Relaxed structures from a DFT study of these cases:
- an inhibitor layer of benzoic acid (bound by PhCOOH → C7H5O2* + ½ H2) on bare W(110)
- a full inhibitor layer of benzoic acid (bound by PhCOOH → C7H5O2* + ½ H2) on bare W(110)

They can include metastable forms and reference structures, such as a clean host or a free molecule. Learned potentials proposed many of the starting structures, and made any amorphous part.

A slab (C14H10O4W84), relaxed in r2SCAN+rVV10 with the first 42 atoms held:
112
Lattice="12.9382 0 0 -5.9863 11.47 0 0 0 27.5" pbc="T T F"
W 3.862 0.273 6
W 11.586 0.819 6
W 6.373 1.365 6
W 1.159 1.912 6
W 8.883 2.458 6
W 3.669 3.004 6
W -1.545 3.55 6
W 6.179 4.096 6
W 0.965 4.643 6
W 8.69 5.189 6
W 3.476 5.735 6
W -1.738 6.281 6
W 5.986 6.827 6
W 0.772 7.374 6
W 8.497 7.92 6
W 3.283 8.466 6
W -1.931 9.012 6
W 5.793 9.558 6
W 0.579 10.104 6
W -4.635 10.651 6
W 3.09 11.197 6
W 0 0 8.235
W 7.724 0.546 8.235
W 2.51 1.092 8.235
W 10.235 1.639 8.235
W 5.021 2.185 8.235
W -0.193 2.731 8.235
W 7.531 3.277 8.235
W 2.317 3.823 8.235
W 10.042 4.37 8.235
W 4.828 4.916 8.235
W -0.386 5.462 8.235
W 7.338 6.008 8.235
W 2.124 6.554 8.235
W -3.09 7.101 8.235
W 4.635 7.647 8.235
W -0.579 8.193 8.235
W 7.145 8.739 8.235
W 1.931 9.285 8.235
W -3.283 9.832 8.235
W 4.441 10.378 8.235
W -0.772 10.924 8.235
W -1.937 9.016 10.441
W 3.879 0.275 10.459
W 11.6 0.845 10.487
W 6.403 1.362 10.451
W 1.166 1.922 10.475
W 8.898 2.464 10.481
W 3.645 2.99 10.475
W -1.537 3.572 10.492
W 6.166 4.079 10.465
W 0.968 4.636 10.48
W 8.67 5.179 10.466
W 3.473 5.715 10.472
W -1.759 6.289 10.47
W 5.977 6.833 10.471
W 0.773 7.367 10.456
W 8.492 7.921 10.463
W 3.276 8.452 10.486
W 5.789 9.558 10.467
W 0.59 10.096 10.488
W -4.639 10.666 10.476
W 3.099 11.192 10.456
W 10.228 1.633 12.583
W 5.035 2.176 12.637
W 4.884 4.962 12.611
W -0.406 5.474 12.644
W 7.348 6.044 12.608
W -3.112 7.107 12.598
W 4.644 7.66 12.634
W 7.142 8.746 12.635
W 1.945 9.298 12.646
W -3.284 9.844 12.593
W 4.428 10.368 12.62
W -0.817 10.912 12.607
W 6.932 11.454 12.625
W 7.714 0.548 12.734
W 2.478 1.017 12.75
W 7.557 3.313 12.749
W 2.39 3.798 12.723
W 2.129 6.524 12.738
W -0.592 8.223 12.716
W -0.216 2.72 12.802
W 10.024 4.381 12.801
C 5.604 0.857 14.59
C 3.497 2.268 14.641
C 5.774 3.322 14.64
C -1.137 4.319 14.64
C 1.055 8.051 14.641
O 2.909 3.465 14.699
C -1.125 6.858 14.712
O 2.726 1.2 14.759
C 4.939 2.146 14.809
O -0.467 3.156 14.754
O 10.456 4.303 14.762
C -0.43 5.576 14.825
C 1.019 5.587 14.844
C 7.048 0.721 14.866
C 7.828 1.933 14.884
C 7.222 3.253 14.895
H 5.305 4.281 14.912
C 1.778 6.802 14.905
C -0.393 8.096 14.876
H -1.004 11.453 14.864
H -2.176 6.854 15.02
H 1.598 8.961 14.951
H 1.481 4.681 15.206
H 8.833 1.878 15.292
H 7.693 4.027 15.488
H 2.684 6.824 15.497
H -0.832 8.899 15.453
H 1.382 11.381 15.511
